Relaxed structures: Sc3N2

In Sc3N2, every N atom was replaced by C or As. Each began in the structure of Sc3N2, and the atoms and the lattice relaxed within its symmetry.

Sc3N2 (R-3m), relaxed in N12 (VASP):
{"group": "R-3m", "cell": {"a": 3.17, "c": 23.782}, "sites": [["N", "6c", 0, 0, 0.3892], ["Sc", "3a", 0, 0, 0], ["Sc", "6c", 0, 0, 0.2297]]}

Sc3N2 (R-3m), relaxed in LDA (CP2K):
{"group": "R-3m", "cell": {"a": 3.156, "c": 23.639}, "sites": [["N", "6c", 0, 0, 0.3894], ["Sc", "3a", 0, 0, 0], ["Sc", "6c", 0, 0, 0.2297]]}

Sc3C2 (R-3m), unstable to distortion according to a learned potential, relaxed in HSE06 (our DFT code):
{"group": "R-3m", "cell": {"a": 3.36, "c": 25.88}, "sites": [["C", "6c", 0, 0, 0.3895], ["Sc", "3a", 0, 0, 0], ["Sc", "6c", 0, 0, 0.2381]]}

Sc3C2 (R-3m), unstable to distortion according to a learned potential, relaxed in HISS (our DFT code):
{"group": "R-3m", "cell": {"a": 3.361, "c": 25.983}, "sites": [["C", "6c", 0, 0, 0.3893], ["Sc", "3a", 0, 0, 0], ["Sc", "6c", 0, 0, 0.239]]}

Sc3As2 (R-3m), relaxed in PBEsol (our DFT code):
{"group": "R-3m", "cell": {"a": 3.768, "c": 26.861}, "sites": [["As", "6c", 0, 0, 0.3924], ["Sc", "3a", 0, 0, 0], ["Sc", "6c", 0, 0, 0.2195]]}

Sc3As2 (R-3m), relaxed in HSE06 (our DFT code):
{"group": "R-3m", "cell": {"a": 3.806, "c": 27.206}, "sites": [["As", "6c", 0, 0, 0.3923], ["Sc", "3a", 0, 0, 0], ["Sc", "6c", 0, 0, 0.2195]]}

Sc3As2 (R-3m), relaxed in HISS (our DFT code):
{"group": "R-3m", "cell": {"a": 3.805, "c": 27.215}, "sites": [["As", "6c", 0, 0, 0.3922], ["Sc", "3a", 0, 0, 0], ["Sc", "6c", 0, 0, 0.2194]]}

Sc3As2 (R-3m), relaxed in LDA (CP2K):
{"group": "R-3m", "cell": {"a": 3.734, "c": 26.512}, "sites": [["As", "6c", 0, 0, 0.3925], ["Sc", "3a", 0, 0, 0], ["Sc", "6c", 0, 0, 0.2193]]}

Sc3C2 (R-3m), held on the lattice of Sc3N2, relaxed in r2SCAN (our DFT code):
{"group": "R-3m", "cell": {"a": 3.208, "c": 23.989}, "sites": [["C", "6c", 0, 0, 0.3923], ["Sc", "3a", 0, 0, 0], ["Sc", "6c", 0, 0, 0.2304]]}

Sc3C2 (R-3m), held on the lattice of Sc3N2, relaxed in PBEsol (our DFT code):
{"group": "R-3m", "cell": {"a": 3.183, "c": 23.826}, "sites": [["C", "6c", 0, 0, 0.3923], ["Sc", "3a", 0, 0, 0], ["Sc", "6c", 0, 0, 0.2297]]}

Sc3C2 (R-3m), held on the lattice of Sc3N2, relaxed in HSE06 (our DFT code):
{"group": "R-3m", "cell": {"a": 3.202, "c": 23.926}, "sites": [["C", "6c", 0, 0, 0.3923], ["Sc", "3a", 0, 0, 0], ["Sc", "6c", 0, 0, 0.2309]]}

Sc3C2 (R-3m), held on the lattice of Sc3N2, relaxed in HISS (our DFT code):
{"group": "R-3m", "cell": {"a": 3.2, "c": 23.872}, "sites": [["C", "6c", 0, 0, 0.3924], ["Sc", "3a", 0, 0, 0], ["Sc", "6c", 0, 0, 0.2314]]}
